Relaxed structures: monolayer WSi2N4 on ZrSiSe

The learned potential PET-MAD placed the sheet on the contact. DFT then relaxed the sheet and the contact's outer planes.

The sheet on a slab of the contact (N36Se20Si38W9Zr20), relaxed in r2SCAN+rVV10:
123
Lattice="0 5.0088 0 -13.0133 -2.5044 0 0 0 39.6206" pbc="T T F"
Se -7.808 0 7.153
Se -2.603 0 7.153
Se -10.411 2.504 7.153
Se -5.205 2.504 7.153
Se 0 2.504 7.153
Zr -10.411 0 8.282
Zr -5.205 0 8.282
Zr 0 0 8.282
Zr -7.808 2.504 8.282
Zr -2.603 2.504 8.282
Si -11.712 -1.252 10.426
Si -9.109 -1.252 10.426
Si -6.507 -1.252 10.426
Si -11.712 1.252 10.426
Si -9.109 1.252 10.426
Si -6.507 1.252 10.426
Si -3.904 1.252 10.426
Si -1.301 1.252 10.426
Si -3.904 3.757 10.426
Si -1.301 3.757 10.426
Zr -7.808 0 12.585
Zr -2.603 0 12.585
Zr -10.411 2.504 12.585
Zr -5.205 2.504 12.585
Zr 0 2.504 12.585
Se -10.411 0 13.617
Se -5.205 0 13.617
Se 0 0 13.617
Se -7.808 2.504 13.617
Se -2.603 2.504 13.617
Se -7.808 0 15.764
Se -2.603 0 15.764
Se -10.411 2.504 15.764
Se -5.205 2.504 15.764
Se 0 2.504 15.764
Zr -10.411 0 16.796
Zr -5.205 0 16.796
Zr 0 0 16.796
Zr -7.808 2.504 16.796
Zr -2.603 2.504 16.796
Si -11.712 -1.251 18.956
Si -9.109 -1.251 18.955
Si -6.507 -1.251 18.956
Si -11.712 1.254 18.955
Si -9.11 1.254 18.956
Si -6.506 1.254 18.954
Si -3.904 1.254 18.956
Si -1.301 1.254 18.954
Si -3.904 3.758 18.955
Si -1.302 3.758 18.956
Zr -7.808 0.003 21.097
Zr -2.603 0.003 21.097
Zr -10.411 2.508 21.097
Zr -5.206 2.507 21.097
Zr 0 2.506 21.098
Se -10.412 0.008 22.222
Se -5.207 0.002 22.223
Se -7.807 2.506 22.223
Se -2.602 2.512 22.222
Se 0 5.007 22.224
N -10.122 -1.09 25.567
N -7.231 -1.082 25.559
N -11.568 1.419 25.56
N -8.679 1.416 25.564
N -5.785 1.422 25.559
N -2.894 1.415 25.567
N -0.002 1.423 25.558
N -4.338 3.921 25.564
N -1.449 3.924 25.56
Si -5.784 -0.249 26.049
Si -7.232 2.255 26.049
Si -0.002 4.76 26.047
Si -11.568 -0.25 26.052
Si -8.678 -0.252 26.056
Si -2.893 -0.253 26.057
Si -10.123 2.252 26.057
Si -4.339 2.253 26.056
Si -1.448 2.254 26.052
N -8.677 -0.251 27.788
N -2.893 -0.252 27.79
N -11.569 -0.25 27.787
N -5.785 -0.249 27.785
N -10.123 2.253 27.79
N -7.231 2.255 27.785
N -4.339 2.254 27.788
N -1.448 2.255 27.787
N -0.002 4.76 27.784
W -11.569 -1.92 29.037
W -10.123 0.584 29.039
W -7.231 0.585 29.037
W -4.34 0.584 29.038
W -1.447 0.585 29.037
W -8.677 3.089 29.038
W -5.786 3.09 29.037
W -2.893 3.089 29.039
W -0.002 3.09 29.036
N -8.677 -0.25 30.289
N -2.893 -0.25 30.289
N -11.57 -0.25 30.288
N -5.786 -0.25 30.288
N -10.123 2.254 30.289
N -7.231 2.255 30.288
N -4.34 2.254 30.289
N -1.447 2.255 30.288
N -0.002 4.759 30.288
Si -11.569 -0.25 32.022
Si -8.677 -0.25 32.023
Si -5.785 -0.25 32.022
Si -2.893 -0.25 32.023
Si -10.123 2.255 32.023
Si -7.231 2.255 32.022
Si -4.34 2.255 32.023
Si -1.447 2.255 32.022
Si -0.002 4.759 32.022
N -10.123 -1.084 32.516
N -7.231 -1.085 32.516
N -11.569 1.42 32.516
N -8.677 1.42 32.516
N -5.785 1.42 32.516
N -2.893 1.42 32.516
N -0.002 1.42 32.516
N -4.34 3.924 32.516
N -1.447 3.924 32.516
